Relaxed structures: Fm-3m AgCl(111) on P-3m1 SnSe2(0001)

4 cells of AgCl(111) on 4 of SnSe2(0001), with [01-1] along [11-20]; the film is strained by −1.4% and −1.4% in the plane and +2.6% along its normal. The learned potential PET-MAD placed the film on the substrate, for up to three pairs of terminations. DFT then relaxed up to 6 Å on each side of the interface, with the rest of the substrate held and the rest of the film rigid, and the same atoms of each slab alone.

The interface (28 Ag, 28 Cl, 32 Se and 16 Sn atoms), relaxed in r2SCAN+rVV10:
104
Lattice="7.669 0 0 -3.8345 6.6416 0 0 0 60.48" pbc="T T F"
Se 1.925 1.112 7.763
Se 5.759 1.112 7.763
Se 0.008 4.433 7.763
Se 3.842 4.433 7.763
Sn 0.008 0.003 9.331
Sn 3.842 0.003 9.331
Sn -1.909 3.324 9.331
Sn 1.925 3.324 9.331
Se 0.005 2.217 10.904
Se 3.839 2.217 10.904
Se -1.912 5.537 10.904
Se 1.922 5.537 10.904
Se 1.917 1.107 13.937
Se 5.752 1.107 13.937
Se 0 4.428 13.937
Se 3.835 4.428 13.937
Sn 0 0 15.513
Sn 3.834 0 15.513
Sn -1.917 3.321 15.513
Sn 1.917 3.321 15.513
Se 0 2.214 17.088
Se 3.835 2.214 17.088
Se -1.917 5.535 17.088
Se 1.917 5.535 17.088
Se 1.917 1.107 20.157
Se 5.752 1.107 20.157
Se 0 4.428 20.157
Se 3.835 4.428 20.157
Sn 0 0 21.733
Sn 3.834 0 21.733
Sn -1.917 3.321 21.733
Sn 1.917 3.321 21.733
Se 0 2.214 23.308
Se 3.835 2.214 23.308
Se -1.917 5.535 23.308
Se 1.917 5.535 23.308
Se 1.929 1.103 26.312
Se 5.732 1.122 26.32
Se -0.019 4.442 26.32
Se 3.847 4.424 26.311
Sn -0.002 0.004 27.851
Sn 3.83 0.006 27.905
Sn 1.915 3.326 27.851
Sn 5.747 3.327 27.905
Se -0.017 2.228 29.511
Se 3.857 2.204 29.504
Se -1.894 5.525 29.504
Se 1.901 5.548 29.512
Ag 5.732 1.123 31.22
Ag -0.017 4.443 31.22
Cl 7.603 0.044 32.682
Cl 3.755 0.05 32.691
Cl 1.854 3.364 32.683
Cl 5.674 3.372 32.691
Ag -0.01 2.228 34.226
Ag 3.738 2.278 34.232
Ag 1.905 5.549 34.226
Ag -2.016 5.6 34.232
Cl 1.888 1.137 35.927
Cl 5.702 1.149 35.885
Cl -0.05 4.47 35.886
Cl 3.805 4.458 35.927
Ag 3.8 0.033 37.491
Ag 7.634 0.033 37.491
Ag 1.883 3.353 37.491
Ag 5.717 3.353 37.491
Cl -0.035 2.247 39.12
Cl 3.8 2.247 39.12
Cl -1.952 5.567 39.12
Cl 1.883 5.567 39.12
Ag 1.883 1.14 40.749
Ag 5.717 1.14 40.749
Ag -0.035 4.46 40.749
Ag 3.8 4.46 40.749
Cl 3.8 0.033 42.378
Cl 7.634 0.033 42.378
Cl 1.883 3.353 42.378
Cl 5.717 3.353 42.378
Ag -0.035 2.247 44.008
Ag 3.8 2.247 44.008
Ag -1.952 5.567 44.008
Ag 1.883 5.567 44.008
Cl 1.883 1.14 45.637
Cl 5.717 1.14 45.637
Cl -0.035 4.46 45.637
Cl 3.8 4.46 45.637
Ag 3.8 0.033 47.266
Ag 7.634 0.033 47.266
Ag 1.883 3.353 47.266
Ag 5.717 3.353 47.266
Cl -0.012 2.244 48.935
Cl 3.783 2.258 48.868
Cl -1.968 5.579 48.868
Cl 1.905 5.567 48.934
Ag 1.843 1.15 50.58
Ag 5.759 1.15 50.604
Ag 0.01 4.47 50.599
Ag 3.761 4.471 50.578
Cl 3.803 0.081 52.041
Cl -1.946 3.402 52.039
Ag 0.081 2.2 52.585
Ag 1.99 5.513 52.583
Cl 2.432 3.056 52.694
Cl -3.328 6.38 52.694

The strained slab of Fm-3m AgCl(111) alone (28 Ag and 28 Cl atoms), relaxed in r2SCAN+rVV10:
56
Lattice="7.669 0 0 -3.8345 6.6416 0 0 0 34.56" pbc="T T F"
Cl -2.351 4.193 6.63
Ag -0.056 4.11 7.299
Ag 5.681 1.947 7.585
Cl 2.198 3.583 7.862
Cl 3.758 0.236 8.014
Cl -0.037 0.388 8.033
Ag -2.076 5.301 9.174
Ag 1.911 5.681 9.487
Ag 3.704 2.288 9.649
Ag 0.109 2.382 9.593
Cl -0.099 4.481 11.061
Cl 3.865 4.488 11.107
Cl 5.69 1.164 11.218
Cl 1.863 1.128 11.265
Ag 3.788 0.04 12.8
Ag 7.622 0.04 12.8
Ag 1.871 3.36 12.8
Ag 5.705 3.36 12.8
Cl -0.047 2.253 14.429
Cl 3.788 2.253 14.429
Cl -1.964 5.574 14.429
Cl 1.871 5.574 14.429
Ag 1.871 1.146 16.059
Ag 5.705 1.146 16.059
Ag -0.047 4.467 16.059
Ag 3.788 4.467 16.059
Cl 3.788 0.04 17.688
Cl 7.622 0.04 17.688
Cl 1.871 3.36 17.688
Cl 5.705 3.36 17.688
Ag -0.047 2.253 19.317
Ag 3.788 2.253 19.317
Ag -1.964 5.574 19.317
Ag 1.871 5.574 19.317
Cl 1.871 1.146 20.946
Cl 5.705 1.146 20.946
Cl -0.047 4.467 20.946
Cl 3.788 4.467 20.946
Ag 3.788 0.04 22.575
Ag 7.622 0.04 22.575
Ag 1.871 3.36 22.575
Ag 5.705 3.36 22.575
Cl -0.024 2.251 24.244
Cl 3.771 2.265 24.177
Cl -1.98 5.586 24.177
Cl 1.893 5.574 24.244
Ag 1.831 1.157 25.889
Ag 5.747 1.157 25.914
Ag -0.002 4.477 25.909
Ag 3.749 4.478 25.887
Cl -1.958 3.409 27.349
Cl 3.791 0.087 27.351
Ag 0.069 2.207 27.894
Ag 1.978 5.519 27.892
Cl 2.42 3.063 28.004
Cl -3.34 6.387 28.003
